ZnAl3AsTe4 (P1)

This crystal was modelled from ZnIn3AsTe4 (P1; itself a constructed crystal) by rearranging the Zn and In atoms into a pattern of space group P1, then replacing In by Al.

Structure relaxed by r2SCAN in the program VASP. Also run on that structure: the hybrid HSE06 (VASP). Relaxed separately: PBEsol (VASP).

Computing times, on virtual CPUs of a shared Intel Xeon server
Method | k-points | One run
r2SCAN (VASP) | 3×3×2 | not given
r2SCAN (GPAW) | 3×3×2 | 21 min on 8 CPUs
PBEsol (VASP) | 3×3×2 | not given
mBJ (VASP) | 3×3×2 | not given
r2SCANh (VASP) | 2×2×1 | not given
HSE06 (VASP) | 2×2×1 | not given
One run is the wall time to compute the 18-atom cell from scratch, at fixed geometry with those k-points, plus any analysis of its bands, orbitals and charges, which differs between methods.

Spin-orbit coupling is left out of the properties listed below, though the crystal holds Te.

The crystal is triclinic, P1 (No. 1), with a = 7.262 Å, b = 7.272 Å, c = 11.124 Å, α = 71.1°, β = 71.0°, γ = 80.4°. Its sites are Al (0.013, 0.995, 0.9972), (0.499, 0.497, 0.5007), (0.991, 0.790, 0.4028), (0.475, 0.286, 0.9017), (0.995, 0.408, 0.2069), (0.988, 0.213, 0.5919); As (0.366, 0.975, 0.9256), (0.864, 0.479, 0.4253); Zn (0.480, 0.910, 0.7116), (0.480, 0.718, 0.0938); Te (0.851, 0.078, 0.2283), (0.351, 0.577, 0.7277), (0.870, 0.869, 0.6320), (0.377, 0.364, 0.1320), (0.872, 0.671, 0.0190), (0.371, 0.173, 0.5127), (0.865, 0.286, 0.8266), (0.372, 0.790, 0.3272).

Property | Method and value
Band gap (eV) | r2SCAN gives 2.04, HSE06 gives 2.40, PBEsol gives 1.51
Formation energy (eV/atom) | r2SCAN gives −0.568, PBEsol gives −0.394
Volume per atom (Å³) | r2SCAN gives 29.12, PBEsol gives 28.35
Harmonic-mean hole mass (m_e) | r2SCAN gives 0.33, PBEsol gives 0.28

In r2SCAN the gap is indirect; the valence edge is mainly Te p.

At 0 K, the machine-learned potential PET-OMAD-S finds no imaginary vibration in a supercell of 72 atoms.